Relaxed structures from a DFT study of Ag at the coincidence interface of Mo(110) with Al-terminated α-Al2O3(0001)

They can include metastable forms and reference structures, such as a clean host or a free molecule. Learned potentials proposed many of the starting structures, and made any amorphous part.

A periodic cell (AgAl32Mo69O48), relaxed in r2SCAN with the first 27 atoms held:
150
Lattice="6.3667 5.1451 0 -5.4572 7.7176 0 0.1768 0.0924 24.0714" pbc="T T T"
O 5.239 6.445 20.442
O 1.099 3.025 20.467
O 3.167 4.872 20.519
O 0.704 5.77 20.513
O -1.648 6.896 20.548
O 0.429 8.667 20.546
O -2.083 9.647 20.523
O 0.149 11.355 20.457
O -1.373 4.248 20.568
O 2.981 7.551 20.59
O -4.165 8.044 20.561
O 2.474 10.257 20.609
Al -0.515 2.808 21.089
Al 4.003 3.462 21.083
Al -3.272 6.664 21.111
Al 1.34 7.282 21.09
Mo -1.256 5.036 23.339
Mo 3.264 7.663 23.337
Mo 2.335 2.534 23.378
Mo 1.412 5.126 23.393
Mo -4.881 7.73 23.399
Mo 2.358 10.253 23.37
Mo 4.191 5.142 23.454
Mo -2.11 7.685 23.47
Mo -0.348 10.283 23.501
Mo 0.545 7.733 23.584
Mo -0.367 2.527 23.663
Mo 1.311 1.159 1.519
Mo 3.086 3.747 1.486
Mo -2.376 3.76 1.5
Mo 0.388 3.773 1.543
Mo -3.249 6.317 1.478
Mo -0.541 6.309 1.532
Mo 2.196 6.328 1.503
Mo -1.457 8.917 1.546
Mo 1.314 8.898 1.538
Mo 0.396 11.468 1.495
Mo 4.892 6.296 1.571
Mo -1.453 5.04 3.747
Mo -0.53 2.467 3.756
Mo 2.193 2.469 3.764
Mo 1.287 5.038 3.752
Mo 4.013 5.037 3.754
Mo -5.079 7.61 3.754
Mo -2.356 7.613 3.764
Mo 0.377 7.613 3.757
Mo 3.099 7.624 3.768
Mo -0.54 10.191 3.752
Mo 2.192 10.193 3.754
Mo 1.282 1.197 5.99
Mo -2.353 3.758 5.978
Mo 0.365 3.77 5.975
Mo 3.111 3.768 5.995
Mo -3.258 6.343 5.981
Mo -0.527 6.342 5.984
Mo 2.196 6.334 5.976
Mo 4.917 6.33 5.986
Mo -1.444 8.914 5.979
Mo 1.27 8.915 6.002
Mo 0.381 11.477 5.991
Mo -0.544 2.474 8.198
Mo 2.207 2.481 8.172
Mo 3.991 5.033 8.206
Mo -1.447 5.063 8.2
Mo 1.297 5.062 8.207
Mo -5.113 7.598 8.209
Mo -2.35 7.625 8.194
Mo 0.38 7.648 8.168
Mo 3.101 7.617 8.225
Mo 2.199 10.187 8.209
Mo -0.558 10.208 8.263
Mo 1.222 1.174 10.347
Mo 2.165 6.403 10.337
Mo -2.321 3.767 10.412
Mo 0.467 3.812 10.364
Mo -3.216 6.386 10.428
Mo -0.513 6.398 10.408
Mo -1.456 8.879 10.441
Mo 0.509 11.482 10.404
Mo 4.913 6.304 10.477
Mo 1.308 8.934 10.497
Ag 3.252 3.89 10.885
Mo 2.143 1.871 12.446
Mo -0.436 2.628 12.35
Mo -1.376 5.063 12.384
Mo 2.37 10.338 12.442
Al 2.99 7.686 12.851
Al 6.064 5.093 13.145
Al 1.679 4.636 13.158
Al -0.922 8.468 13.282
O 2.309 6.209 13.841
O 0.466 1.543 13.931
O 0.017 4.341 13.934
O 4.436 7.615 13.934
O 1.923 8.783 13.924
O 2.459 3.243 14.043
O -0.225 7.011 14.005
O -2.632 8.351 14.015
O 1.623 11.571 13.971
O 4.586 4.977 14.059
O -2.309 5.566 14.068
O -0.39 9.94 14.1
Al 4.077 3.489 14.926
Al -3.248 6.805 14.961
Al 1.28 7.347 14.955
Al -0.56 2.882 15.062
Al 3.794 6.187 15.236
Al -0.845 5.676 15.291
Al 1.015 10.094 15.287
Al 1.948 1.785 15.363
O 3.187 4.679 16.135
O 0.76 5.941 16.132
O 2.754 7.51 16.147
O -4.092 7.934 16.142
O 0.896 3.044 16.19
O -1.361 4.081 16.162
O 5.309 6.623 16.179
O -1.832 6.935 16.221
O 0.499 8.518 16.19
O -1.966 9.839 16.217
O 2.566 10.482 16.179
O 0.023 11.39 16.215
Al 3.416 9.074 17.042
Al 1.623 4.589 17.052
Al 6.153 5.214 17.055
Al -1.11 8.443 17.091
Al -0.446 2.835 17.624
Al 4.102 3.467 17.556
Al -3.182 6.679 17.589
Al 1.366 7.341 17.564
O 0.414 1.42 18.34
O 0.22 4.391 18.345
O 4.762 5.021 18.327
O 2.481 3.378 18.354
O -2.339 5.295 18.399
O 2.223 5.955 18.357
O -0.251 7.211 18.381
O 4.295 7.886 18.377
O -2.521 8.227 18.378
O 2.046 8.869 18.378
O -0.515 9.772 18.372
O 1.577 11.715 18.383
Al 1.912 1.76 19.398
Al -0.792 5.644 19.412
Al 3.761 6.282 19.383
Al 1.004 10.109 19.414
Al 1.652 4.522 19.629
Al 6.167 5.148 19.636
Al -1.102 8.385 19.678
Al 3.473 9.049 19.675

A periodic cell (AgAl32Mo69O48), relaxed in r2SCAN with the first 27 atoms held:
150
Lattice="6.3667 5.1451 0 -5.4572 7.7176 0 0.1768 0.0924 24.0714" pbc="T T T"
O 5.239 6.445 20.442
O 1.099 3.025 20.467
O 3.167 4.872 20.519
O 0.704 5.77 20.513
O -1.648 6.896 20.548
O 0.429 8.667 20.546
O -2.083 9.647 20.523
O 0.149 11.355 20.457
O -1.373 4.248 20.568
O 2.981 7.551 20.59
O -4.165 8.044 20.561
O 2.474 10.257 20.609
Al -0.515 2.808 21.089
Al 4.003 3.462 21.083
Al -3.272 6.664 21.111
Al 1.34 7.282 21.09
Mo -1.256 5.036 23.339
Mo 3.264 7.663 23.337
Mo 2.335 2.534 23.378
Mo 1.412 5.126 23.393
Mo -4.881 7.73 23.399
Mo 2.358 10.253 23.37
Mo 4.191 5.142 23.454
Mo -2.11 7.685 23.47
Mo -0.348 10.283 23.501
Mo 0.545 7.733 23.584
Mo -0.367 2.527 23.663
Mo 1.305 1.142 1.514
Mo -2.377 3.749 1.495
Mo 3.082 3.731 1.482
Mo 0.39 3.76 1.541
Mo -3.25 6.305 1.474
Mo -0.544 6.295 1.527
Mo 2.194 6.316 1.499
Mo -1.461 8.904 1.542
Mo 1.314 8.883 1.534
Mo 0.392 11.452 1.489
Mo 4.891 6.284 1.565
Mo -0.536 2.448 3.748
Mo -1.452 5.014 3.741
Mo 1.281 5.015 3.74
Mo 4.014 5.01 3.74
Mo -0.533 10.166 3.739
Mo 2.195 10.167 3.749
Mo 2.193 2.449 3.759
Mo -5.071 7.59 3.752
Mo -2.353 7.589 3.757
Mo 0.372 7.588 3.752
Mo 3.1 7.594 3.763
Mo 1.27 1.149 5.965
Mo -2.353 3.729 5.98
Mo 0.363 3.724 5.982
Mo 3.102 3.723 5.963
Mo -3.257 6.295 5.973
Mo -0.525 6.31 5.976
Mo 2.197 6.301 5.963
Mo 4.918 6.296 5.973
Mo -1.455 8.872 5.974
Mo 1.274 8.873 5.985
Mo 0.378 11.434 5.982
Mo -0.542 2.431 8.197
Mo 2.209 2.434 8.206
Mo -1.448 5.019 8.21
Mo 1.293 5.028 8.179
Mo 3.996 4.988 8.164
Mo -5.095 7.555 8.174
Mo -2.37 7.591 8.188
Mo 0.382 7.599 8.175
Mo 3.096 7.585 8.202
Mo -0.526 10.148 8.216
Mo 2.205 10.14 8.216
Mo 4.791 6.087 10.299
Mo 1.158 1.104 10.366
Mo -2.305 3.724 10.412
Mo 0.547 3.847 10.387
Mo 2.208 6.276 10.356
Mo -3.23 6.359 10.431
Mo -0.518 6.37 10.406
Mo 0.379 11.369 10.405
Mo 3.114 3.628 10.482
Mo -1.46 8.872 10.462
Mo 1.347 8.89 10.482
Ag -0.643 2.414 12.201
Mo 2.245 1.93 12.376
Mo -1.408 5.067 12.379
Mo 2.417 10.343 12.453
Al 2.978 7.71 12.926
Al 1.61 4.667 13.194
Al 6.157 5.236 13.323
Al -0.926 8.489 13.335
O 2.271 6.229 13.833
O 1.887 8.815 13.946
O 2.471 3.295 13.992
O -0.021 4.44 13.972
O -0.232 7.044 14.028
O -2.631 8.383 14.01
O 1.649 11.596 13.96
O 0.518 1.603 14.075
O 4.607 5.029 14.064
O -2.321 5.582 14.065
O 4.345 7.627 14.06
O -0.394 9.986 14.089
Al 4.069 3.533 14.912
Al -0.543 2.906 14.996
Al -3.231 6.825 14.974
Al 1.265 7.363 14.981
Al -0.833 5.668 15.292
Al 3.805 6.241 15.269
Al 1.009 10.109 15.293
Al 1.921 1.802 15.359
O 3.187 4.707 16.129
O 0.904 3.085 16.192
O -1.357 4.084 16.172
O 0.757 5.968 16.157
O 5.32 6.645 16.215
O -1.824 6.94 16.222
O 2.729 7.526 16.181
O -4.077 7.93 16.172
O 0.484 8.545 16.197
O -1.976 9.861 16.204
O 2.565 10.493 16.181
O 0.022 11.412 16.21
Al 3.418 9.085 17.041
Al 1.619 4.601 17.052
Al 6.155 5.232 17.065
Al -1.121 8.46 17.086
Al 4.1 3.477 17.549
Al -0.454 2.844 17.587
Al -3.188 6.688 17.586
Al 1.362 7.348 17.576
O 0.413 1.432 18.346
O 4.76 5.025 18.332
O 2.485 3.385 18.356
O 0.218 4.396 18.351
O -2.343 5.305 18.402
O 2.222 5.961 18.367
O -0.254 7.22 18.389
O 4.294 7.894 18.384
O -2.521 8.235 18.38
O 2.042 8.88 18.387
O -0.52 9.782 18.37
O 1.575 11.718 18.391
Al 1.911 1.769 19.388
Al -0.791 5.644 19.404
Al 3.763 6.288 19.377
Al 1.003 10.114 19.407
Al 1.651 4.524 19.625
Al 6.167 5.151 19.635
Al -1.103 8.386 19.673
Al 3.474 9.051 19.67

A periodic cell (Al32Mo70O48), relaxed in r2SCAN with the first 27 atoms held:
150
Lattice="6.3667 5.1451 0 -5.4572 7.7176 0 0.1768 0.0924 24.0714" pbc="T T T"
O 5.239 6.445 20.442
O 1.099 3.025 20.467
O 3.167 4.872 20.519
O 0.704 5.77 20.513
O -1.648 6.896 20.548
O 0.429 8.667 20.546
O -2.083 9.647 20.523
O 0.149 11.355 20.457
O -1.373 4.248 20.568
O 2.981 7.551 20.59
O -4.165 8.044 20.561
O 2.474 10.257 20.609
Al -0.515 2.808 21.089
Al 4.003 3.462 21.083
Al -3.272 6.664 21.111
Al 1.34 7.282 21.09
Mo -1.256 5.036 23.339
Mo 3.264 7.663 23.337
Mo 2.335 2.534 23.378
Mo 1.412 5.126 23.393
Mo -4.881 7.73 23.399
Mo 2.358 10.253 23.37
Mo 4.191 5.142 23.454
Mo -2.11 7.685 23.47
Mo -0.348 10.283 23.501
Mo 0.545 7.733 23.584
Mo -0.367 2.527 23.663
Mo 1.308 1.151 1.52
Mo 3.084 3.737 1.486
Mo -2.377 3.753 1.5
Mo 0.388 3.765 1.544
Mo -3.251 6.309 1.479
Mo -0.542 6.298 1.531
Mo 2.195 6.321 1.504
Mo -1.459 8.906 1.545
Mo 1.312 8.888 1.54
Mo 0.393 11.458 1.493
Mo 4.892 6.288 1.57
Mo -1.452 5.024 3.75
Mo -0.534 2.456 3.757
Mo 2.193 2.453 3.761
Mo 1.286 5.023 3.753
Mo 4.014 5.022 3.751
Mo -5.075 7.597 3.759
Mo -2.353 7.594 3.762
Mo 0.375 7.597 3.761
Mo 3.1 7.607 3.767
Mo -0.538 10.176 3.754
Mo 2.193 10.176 3.754
Mo 1.275 1.164 5.977
Mo -2.355 3.738 5.986
Mo 0.374 3.744 5.984
Mo 3.111 3.746 5.995
Mo -3.262 6.314 5.984
Mo -0.527 6.32 5.986
Mo 2.195 6.311 5.98
Mo 4.913 6.306 5.986
Mo -1.453 8.889 5.985
Mo 1.276 8.884 5.998
Mo 0.378 11.447 5.987
Mo -0.54 2.449 8.2
Mo 2.218 2.459 8.205
Mo -1.444 5.032 8.205
Mo 1.292 5.04 8.216
Mo 4.007 5.017 8.193
Mo -5.115 7.589 8.206
Mo -2.357 7.598 8.203
Mo 0.381 7.61 8.183
Mo 3.103 7.587 8.228
Mo -0.533 10.166 8.231
Mo 2.187 10.163 8.217
Mo 1.196 1.116 10.364
Mo -2.344 3.744 10.408
Mo 0.459 3.769 10.386
Mo 2.206 6.283 10.38
Mo -3.237 6.35 10.416
Mo -0.52 6.366 10.425
Mo 0.394 11.432 10.428
Mo 3.12 3.69 10.487
Mo 4.893 6.273 10.499
Mo -1.451 8.901 10.456
Mo 1.305 8.896 10.507
Mo 2.124 1.967 12.399
Mo -0.482 2.609 12.368
Mo -1.407 5.045 12.382
Mo 2.325 10.321 12.426
Al 2.972 7.68 12.856
Al 1.678 4.669 13.152
Al 6.062 5.111 13.153
Al -0.934 8.472 13.286
O 0.456 1.572 13.949
O 0.011 4.357 13.919
O 2.306 6.223 13.867
O 4.42 7.63 13.947
O 1.922 8.796 13.937
O 2.455 3.275 14.044
O -0.224 7.027 14.014
O -2.639 8.385 13.99
O 1.622 11.585 13.956
O 4.585 4.995 14.065
O -2.308 5.586 14.063
O -0.392 9.954 14.088
Al 4.076 3.502 14.924
Al -3.248 6.828 14.943
Al 1.275 7.36 14.968
Al -0.558 2.894 15.065
Al 3.789 6.199 15.249
Al 1.945 1.8 15.344
Al -0.848 5.689 15.286
Al 1.015 10.103 15.284
O 3.188 4.689 16.143
O 0.755 5.951 16.137
O -4.095 7.947 16.131
O 0.896 3.056 16.19
O -1.363 4.094 16.158
O 5.305 6.637 16.188
O -1.836 6.949 16.215
O 2.749 7.521 16.158
O 0.495 8.532 16.194
O -1.97 9.85 16.21
O 2.565 10.494 16.176
O 0.023 11.399 16.21
Al 3.415 9.086 17.041
Al 1.619 4.596 17.053
Al 6.154 5.222 17.052
Al -1.116 8.454 17.088
Al -0.446 2.838 17.625
Al 4.099 3.474 17.554
Al -3.183 6.684 17.58
Al 1.365 7.348 17.57
O 0.414 1.424 18.34
O 0.218 4.394 18.347
O 4.762 5.026 18.327
O 2.481 3.381 18.355
O -2.34 5.301 18.397
O 2.222 5.96 18.36
O -0.253 7.216 18.382
O 4.294 7.892 18.379
O -2.523 8.231 18.375
O 2.045 8.876 18.381
O -0.518 9.778 18.371
O 1.577 11.72 18.38
Al 1.913 1.763 19.395
Al -0.792 5.646 19.411
Al 3.761 6.284 19.383
Al 1.003 10.112 19.412
Al 1.651 4.523 19.629
Al 6.167 5.148 19.635
Al -1.103 8.386 19.676
Al 3.473 9.051 19.674

A slab (AgAl32Mo69O48), relaxed in r2SCAN with the first 27 atoms held:
150
Lattice="6.3667 5.1451 0 -5.4572 7.7176 0 0 0 35.6" pbc="T T F"
O 1.099 3.025 13.116
O 5.239 6.445 13.091
O 0.149 11.355 13.106
O -1.373 4.248 13.217
O 3.167 4.872 13.168
O 0.704 5.77 13.162
O -1.648 6.896 13.197
O 2.981 7.551 13.239
O -4.165 8.044 13.21
O 0.429 8.667 13.195
O -2.083 9.647 13.171
O 2.474 10.257 13.258
Al -0.515 2.808 13.738
Al 4.003 3.462 13.732
Al 1.34 7.282 13.739
Al -3.272 6.664 13.76
Mo 2.335 2.534 16.026
Mo -1.256 5.036 15.988
Mo 1.412 5.126 16.042
Mo -4.881 7.73 16.048
Mo 3.264 7.663 15.986
Mo 2.358 10.253 16.019
Mo 4.191 5.142 16.103
Mo -2.11 7.685 16.119
Mo 0.545 7.733 16.233
Mo -0.348 10.283 16.15
Mo -0.367 2.527 16.312
Al 1.685 4.624 6.51
Al 6.235 5.264 6.5
Al -1.048 8.481 6.503
Al 3.499 9.127 6.514
O 2.569 3.195 6.646
O 0.497 1.675 6.664
O 0.028 4.401 6.686
O 4.578 5.043 6.675
O -2.232 5.535 6.676
O 2.314 6.182 6.669
O -0.163 7.057 6.665
O 4.385 7.702 6.652
O -2.702 8.254 6.683
O 1.845 8.9 6.693
O -0.41 10.033 6.669
O 1.659 11.554 6.659
Al 4.071 3.538 7.548
Al -0.478 2.895 7.553
Al -3.207 6.753 7.563
Al 1.34 7.396 7.566
Al 1.954 1.799 7.814
Al -0.776 5.657 7.825
Al 3.773 6.303 7.813
Al 1.044 10.157 7.826
O 0.932 3.061 8.835
O -1.36 4.055 8.81
O 3.187 4.698 8.788
O 0.764 5.972 8.831
O 5.309 6.617 8.82
O -4.088 7.907 8.801
O 0.462 8.551 8.822
O -1.966 9.823 8.826
O 2.582 10.464 8.842
O 0.022 11.415 8.839
O -1.8 6.913 8.855
O 2.75 7.563 8.852
Al 1.613 4.588 9.694
Al 6.155 5.235 9.693
Al -1.126 8.442 9.715
Al 3.43 9.085 9.72
Al -0.458 2.836 10.157
Al 4.092 3.468 10.153
Al -3.196 6.686 10.169
Al 1.35 7.338 10.168
O 0.399 1.43 10.992
O 2.493 3.373 11.015
O 0.218 4.382 11.002
O 4.761 5.015 10.982
O 2.218 5.961 11.027
O -0.249 7.217 11.05
O 4.309 7.89 11.043
O -2.524 8.224 11.027
O -0.529 9.782 11.023
O 1.581 11.709 11.044
O -2.349 5.306 11.06
O 2.038 8.868 11.052
Al 1.915 1.78 11.99
Al -0.787 5.644 12.014
Al 3.77 6.29 11.988
Al 1.005 10.122 12.015
Al 1.652 4.528 12.254
Al 6.171 5.154 12.259
Al -1.102 8.386 12.297
Al 3.473 9.05 12.307
Mo 1.483 1.243 18.245
Mo -2.201 3.843 18.227
Mo 3.261 3.831 18.205
Mo -3.076 6.4 18.199
Mo 2.371 6.411 18.224
Mo 0.567 11.549 18.218
Mo 0.565 3.858 18.263
Mo -0.368 6.391 18.251
Mo 5.072 6.383 18.287
Mo -1.286 8.998 18.264
Mo 1.489 8.979 18.256
Mo -0.361 2.543 20.483
Mo 2.368 2.545 20.482
Mo -1.277 5.115 20.469
Mo 1.459 5.112 20.476
Mo 4.185 5.118 20.472
Mo -4.896 7.688 20.475
Mo -2.177 7.689 20.485
Mo 0.551 7.69 20.485
Mo 3.275 7.696 20.484
Mo -0.36 10.272 20.47
Mo 2.371 10.269 20.474
Mo 1.453 1.261 22.708
Mo -2.182 3.829 22.703
Mo 0.55 3.837 22.709
Mo 3.284 3.831 22.714
Mo -3.087 6.405 22.707
Mo -0.354 6.41 22.706
Mo 2.369 6.397 22.708
Mo 5.103 6.401 22.7
Mo -1.284 8.979 22.712
Mo 1.45 8.975 22.707
Mo 0.551 11.541 22.701
Mo -0.355 2.549 24.938
Mo -1.269 5.115 24.937
Mo 1.461 5.136 24.944
Mo 4.196 5.106 24.912
Mo -4.914 7.687 24.935
Mo -2.166 7.708 24.932
Mo 0.533 7.692 24.908
Mo 3.264 7.663 24.927
Mo -0.353 10.252 24.944
Mo 2.364 10.265 24.923
Mo 2.365 2.551 24.959
Mo -2.209 3.821 27.146
Mo 3.361 3.859 27.056
Mo -0.394 6.378 27.119
Mo 2.366 6.382 27.066
Mo 5.114 6.447 27.144
Mo -1.309 8.979 27.119
Mo 1.468 8.978 27.123
Mo 0.55 11.568 27.139
Mo 1.459 1.236 27.165
Mo 0.575 3.815 27.219
Mo -3.138 6.426 27.179
Mo 2.427 10.224 29.02
Mo -0.537 2.634 29.089
Mo -1.348 5.024 29.087
Ag 2.368 2.647 29.342

A slab (AgAl32Mo69O48), relaxed in r2SCAN with the first 27 atoms held:
150
Lattice="6.3667 5.1451 0 -5.4572 7.7176 0 0 0 35.6" pbc="T T F"
O 1.099 3.025 13.116
O 5.239 6.445 13.091
O 0.149 11.355 13.106
O -1.373 4.248 13.217
O 3.167 4.872 13.168
O 0.704 5.77 13.162
O -1.648 6.896 13.197
O 2.981 7.551 13.239
O -4.165 8.044 13.21
O 0.429 8.667 13.195
O -2.083 9.647 13.171
O 2.474 10.257 13.258
Al -0.515 2.808 13.738
Al 4.003 3.462 13.732
Al 1.34 7.282 13.739
Al -3.272 6.664 13.76
Mo 2.335 2.534 16.026
Mo -1.256 5.036 15.988
Mo 1.412 5.126 16.042
Mo -4.881 7.73 16.048
Mo 3.264 7.663 15.986
Mo 2.358 10.253 16.019
Mo 4.191 5.142 16.103
Mo -2.11 7.685 16.119
Mo 0.545 7.733 16.233
Mo -0.348 10.283 16.15
Mo -0.367 2.527 16.312
Al 1.685 4.624 6.511
Al 6.235 5.264 6.5
Al -1.048 8.481 6.503
Al 3.499 9.127 6.513
O 2.569 3.195 6.646
O 0.497 1.675 6.664
O 0.028 4.402 6.686
O 4.578 5.043 6.675
O -2.232 5.535 6.676
O 2.314 6.182 6.669
O -0.164 7.057 6.665
O 4.385 7.702 6.653
O -2.702 8.254 6.683
O 1.844 8.9 6.694
O -0.41 10.033 6.67
O 1.659 11.553 6.659
Al 4.071 3.539 7.548
Al -0.478 2.895 7.553
Al -3.207 6.753 7.563
Al 1.34 7.396 7.566
Al 1.954 1.799 7.814
Al -0.776 5.657 7.825
Al 3.773 6.303 7.813
Al 1.044 10.157 7.826
O 0.932 3.061 8.835
O -1.36 4.055 8.811
O 3.187 4.699 8.788
O 0.764 5.972 8.831
O 5.309 6.618 8.82
O -4.088 7.907 8.801
O 0.462 8.551 8.822
O -1.965 9.823 8.826
O 2.582 10.465 8.843
O 0.022 11.415 8.839
O -1.801 6.913 8.856
O 2.75 7.563 8.853
Al 1.613 4.588 9.694
Al 6.155 5.235 9.693
Al -1.126 8.442 9.715
Al 3.43 9.085 9.72
Al -0.458 2.836 10.157
Al 4.092 3.468 10.153
Al -3.196 6.685 10.169
Al 1.35 7.338 10.168
O 0.399 1.43 10.992
O 2.493 3.373 11.015
O 0.218 4.382 11.002
O 4.761 5.015 10.982
O 2.218 5.961 11.027
O -0.249 7.217 11.05
O 4.309 7.89 11.043
O -2.524 8.224 11.027
O -0.529 9.782 11.024
O 1.581 11.709 11.044
O -2.349 5.306 11.06
O 2.038 8.868 11.052
Al 1.914 1.779 11.99
Al -0.787 5.644 12.014
Al 3.77 6.29 11.987
Al 1.005 10.122 12.015
Al 1.652 4.527 12.254
Al 6.17 5.154 12.259
Al -1.102 8.386 12.297
Al 3.473 9.05 12.307
Mo 1.485 1.242 18.242
Mo -2.203 3.845 18.227
Mo 3.26 3.832 18.206
Mo -3.074 6.404 18.199
Mo 2.372 6.411 18.224
Mo 0.569 11.547 18.219
Mo 0.564 3.855 18.263
Mo -0.365 6.392 18.252
Mo 5.073 6.381 18.286
Mo -1.284 9.001 18.265
Mo 1.491 8.98 18.256
Mo -0.356 2.549 20.478
Mo 2.368 2.547 20.485
Mo -1.274 5.117 20.466
Mo 1.464 5.119 20.479
Mo 4.191 5.116 20.473
Mo -4.897 7.689 20.483
Mo -2.177 7.686 20.485
Mo 0.553 7.694 20.479
Mo 3.283 7.695 20.481
Mo -0.361 10.269 20.465
Mo 2.37 10.266 20.481
Mo 1.45 1.259 22.701
Mo -2.167 3.834 22.711
Mo 0.546 3.837 22.71
Mo 3.293 3.835 22.709
Mo -3.074 6.406 22.701
Mo -0.352 6.409 22.706
Mo 2.37 6.4 22.698
Mo 5.091 6.402 22.712
Mo -1.279 8.981 22.716
Mo 1.463 8.981 22.705
Mo 0.558 11.548 22.71
Mo -0.355 2.554 24.943
Mo 2.351 2.566 24.945
Mo -1.266 5.119 24.949
Mo 1.485 5.136 24.928
Mo 4.193 5.113 24.912
Mo -4.913 7.674 24.919
Mo -2.177 7.719 24.917
Mo 0.544 7.679 24.905
Mo 3.28 7.675 24.947
Mo 2.379 10.265 24.924
Mo -0.36 10.264 24.957
Mo -0.328 6.472 27.036
Mo 3.233 3.813 27.135
Mo 2.379 6.396 27.073
Mo 5.137 6.399 27.14
Mo -1.259 8.979 27.121
Mo 1.454 8.983 27.116
Mo 1.47 1.235 27.153
Mo -2.256 3.8 27.229
Mo 0.509 3.88 27.206
Mo -3.07 6.389 27.158
Mo 0.568 11.552 27.165
Mo 2.262 10.262 28.945
Mo -0.193 2.493 29.112
Mo 2.183 2.458 29.071
Ag -1.195 5.199 29.364

A slab (AgAl32Mo70O48), relaxed in r2SCAN with the first 27 atoms held:
151
Lattice="6.3667 5.1451 0 -5.4572 7.7176 0 0 0 35.6" pbc="T T F"
O 1.099 3.025 13.116
O 5.239 6.445 13.091
O 0.149 11.355 13.106
O -1.373 4.248 13.217
O 3.167 4.872 13.168
O 0.704 5.77 13.162
O -1.648 6.896 13.197
O 2.981 7.551 13.239
O -4.165 8.044 13.21
O 0.429 8.667 13.195
O -2.083 9.647 13.171
O 2.474 10.257 13.258
Al -0.515 2.808 13.738
Al 4.003 3.462 13.732
Al 1.34 7.282 13.739
Al -3.272 6.664 13.76
Mo 2.335 2.534 16.026
Mo -1.256 5.036 15.988
Mo 1.412 5.126 16.042
Mo -4.881 7.73 16.048
Mo 3.264 7.663 15.986
Mo 2.358 10.253 16.019
Mo 4.191 5.142 16.103
Mo -2.11 7.685 16.119
Mo 0.545 7.733 16.233
Mo -0.348 10.283 16.15
Mo -0.367 2.527 16.312
Al 1.685 4.624 6.51
Al 6.235 5.263 6.5
Al -1.048 8.481 6.503
Al 3.499 9.127 6.513
O 2.569 3.195 6.646
O 0.497 1.675 6.664
O 0.028 4.401 6.686
O 4.578 5.042 6.675
O -2.232 5.535 6.676
O 2.314 6.181 6.669
O -0.164 7.057 6.665
O 4.385 7.702 6.652
O -2.702 8.254 6.683
O 1.844 8.899 6.693
O -0.41 10.033 6.669
O 1.659 11.553 6.659
Al 4.071 3.538 7.548
Al -0.478 2.894 7.553
Al -3.207 6.753 7.562
Al 1.34 7.395 7.565
Al 1.954 1.799 7.813
Al -0.776 5.657 7.825
Al 3.773 6.303 7.813
Al 1.044 10.157 7.825
O 0.932 3.06 8.834
O -1.36 4.055 8.811
O 3.187 4.698 8.788
O 0.764 5.972 8.831
O 5.309 6.617 8.82
O -4.088 7.907 8.801
O 0.462 8.551 8.822
O -1.965 9.823 8.826
O 2.582 10.464 8.842
O 0.022 11.415 8.839
O -1.801 6.913 8.855
O 2.75 7.563 8.852
Al 1.613 4.588 9.694
Al 6.155 5.235 9.693
Al -1.127 8.442 9.714
Al 3.43 9.085 9.72
Al -0.458 2.836 10.157
Al 4.092 3.468 10.152
Al -3.196 6.686 10.169
Al 1.35 7.338 10.168
O 0.399 1.43 10.992
O 2.493 3.373 11.015
O 0.218 4.382 11.002
O 4.761 5.015 10.982
O 2.218 5.961 11.027
O -0.249 7.217 11.049
O 4.309 7.889 11.043
O -2.524 8.224 11.027
O -0.529 9.782 11.023
O 1.581 11.708 11.044
O -2.349 5.306 11.06
O 2.038 8.868 11.052
Al 1.915 1.78 11.989
Al -0.788 5.644 12.014
Al 3.77 6.29 11.987
Al 1.005 10.122 12.015
Al 1.652 4.528 12.254
Al 6.171 5.154 12.259
Al -1.102 8.386 12.297
Al 3.473 9.05 12.307
Mo 1.485 1.244 18.243
Mo -2.201 3.846 18.225
Mo 3.261 3.832 18.205
Mo -3.075 6.402 18.2
Mo 2.372 6.411 18.224
Mo 0.569 11.551 18.218
Mo 0.563 3.855 18.264
Mo -0.365 6.394 18.252
Mo 5.072 6.383 18.287
Mo -1.283 9.001 18.266
Mo 1.492 8.981 18.256
Mo -0.356 2.548 20.479
Mo 2.371 2.547 20.483
Mo -1.275 5.119 20.469
Mo 1.464 5.119 20.475
Mo 4.19 5.116 20.475
Mo -4.897 7.69 20.478
Mo -2.175 7.689 20.484
Mo 0.554 7.691 20.484
Mo 3.279 7.699 20.485
Mo -0.359 10.269 20.466
Mo 2.37 10.271 20.477
Mo 1.456 1.256 22.701
Mo -2.178 3.83 22.703
Mo 0.549 3.842 22.703
Mo 3.292 3.837 22.707
Mo -3.079 6.408 22.707
Mo -0.353 6.412 22.704
Mo 2.371 6.403 22.703
Mo 5.098 6.402 22.705
Mo -1.276 8.983 22.711
Mo 1.455 8.981 22.716
Mo 0.565 11.546 22.714
Mo -0.353 2.55 24.919
Mo 2.366 2.565 24.923
Mo -1.272 5.128 24.933
Mo 1.472 5.147 24.936
Mo 4.193 5.111 24.915
Mo -4.92 7.672 24.932
Mo -2.168 7.706 24.939
Mo 0.553 7.696 24.91
Mo 3.276 7.672 24.947
Mo 2.379 10.264 24.949
Mo -0.358 10.26 24.956
Mo 1.495 1.284 27.122
Mo 3.268 3.835 27.136
Mo -0.405 6.407 27.128
Mo 2.372 6.412 27.073
Mo 5.144 6.401 27.141
Mo -1.268 8.974 27.111
Mo 1.476 8.983 27.138
Mo 0.524 11.544 27.133
Mo -2.152 3.802 27.155
Mo 0.57 3.873 27.173
Mo -3.119 6.391 27.218
Mo 2.221 2.524 29.071
Mo -0.268 2.598 29.1
Mo -1.345 5.082 29.119
Mo 2.565 10.04 29.108
Ag -4.571 7.598 29.448
